Relaxed crystal structures

Ir2ZrSi (P63/mmc), relaxed in r2SCAN:
{"group": "P6_3/mmc", "cell": {"a": 4.118, "c": 8.783}, "sites": [["Zr", "2c", "1/3", "2/3", 0.25], ["Si", "2a", 0, 0, 0], ["Ir", "4f", "1/3", "2/3", 0.5891]]}

AuZrN2 (P63/mmc), relaxed in r2SCAN:
{"group": "P6_3/mmc", "cell": {"a": 3.36, "c": 12.105}, "sites": [["Zr", "2a", 0, 0, 0], ["Au", "2c", "1/3", "2/3", 0.25], ["N", "4f", "1/3", "2/3", 0.0864]]}

AuZrN2 (P63/mmc), relaxed in PBE:
{"group": "P6_3/mmc", "cell": {"a": 3.374, "c": 12.158}, "sites": [["Zr", "2a", 0, 0, 0], ["Au", "2c", "1/3", "2/3", 0.25], ["N", "4f", "1/3", "2/3", 0.0862]]}

LiZrPt2 (P63/mmc), relaxed in r2SCAN:
{"group": "P6_3/mmc", "cell": {"a": 4.227, "c": 8.596}, "sites": [["Zr", "2c", "1/3", "2/3", 0.25], ["Li", "2a", 0, 0, 0], ["Pt", "4f", "1/3", "2/3", 0.5906]]}

LiZrIr2 (P63/mmc), relaxed in r2SCAN:
{"group": "P6_3/mmc", "cell": {"a": 4.252, "c": 8.35}, "sites": [["Zr", "2c", "1/3", "2/3", 0.25], ["Li", "2a", 0, 0, 0], ["Ir", "4f", "1/3", "2/3", 0.5986]]}

TlZrN2 (P63/mmc), relaxed in r2SCAN:
{"group": "P6_3/mmc", "cell": {"a": 3.363, "c": 12.137}, "sites": [["Zr", "2a", 0, 0, 0], ["Tl", "2c", "1/3", "2/3", 0.25], ["N", "4f", "1/3", "2/3", 0.5902]]}
